Relaxed point defects in InAu4Cd2 (I4/mmm)

Each is one defect in a periodic cell, named by the atoms that it adds and removes. Nearby atoms may have rearranged, and its site needn't be the most stable one. Unless it was free, the lattice is the bulk crystal's, which may come from another functional.

One interstitial H atom (Au20Cd10HIn5), relaxed in r2SCAN with the lattice free:
36
Lattice="7.2155 3.6077 0 -5.4116 1.8038 -10.4499 -21.6463 7.2153 -20.8998" pbc="T T T"
Au -21.65 10.799 -30.202
Cd -23.551 8.968 -28.235
Au -18.103 10.726 -26.881
Au -19.845 8.937 -25.35
Cd -14.46 10.807 -24.001
Au -16.238 8.995 -22.538
Au -12.654 8.992 -22.437
In -18.113 7.137 -20.913
In -14.381 7.121 -20.913
In -21.58 7.245 -20.913
Au -16.298 5.485 -19.347
Au -12.728 8.935 -19.347
Cd -14.408 7.094 -17.785
Cd -10.827 7.191 -17.81
Cd -7.246 7.288 -17.785
Au -12.558 5.327 -16.431
Au -16.311 5.447 -16.431
Au -8.963 5.459 -16.431
Au -10.827 7.191 -14.948
Au -7.22 7.248 -14.9
Au -3.554 7.192 -14.9
Cd -12.605 5.378 -13.551
Cd -9.014 5.413 -13.551
Cd -5.415 5.387 -13.448
Au -7.217 3.56 -11.987
Au -3.614 7.215 -11.987
In -1.861 5.457 -10.463
In -5.415 5.387 -10.41
Au -7.16 3.486 -8.897
Au -3.514 3.643 -8.897
H -0.004 3.583 -7.561
Cd -5.318 1.806 -7.335
Au -0.004 3.583 -5.772
Au -1.865 1.778 -4.451
Cd 3.595 3.558 -3.101
Au 1.824 1.782 -1.537
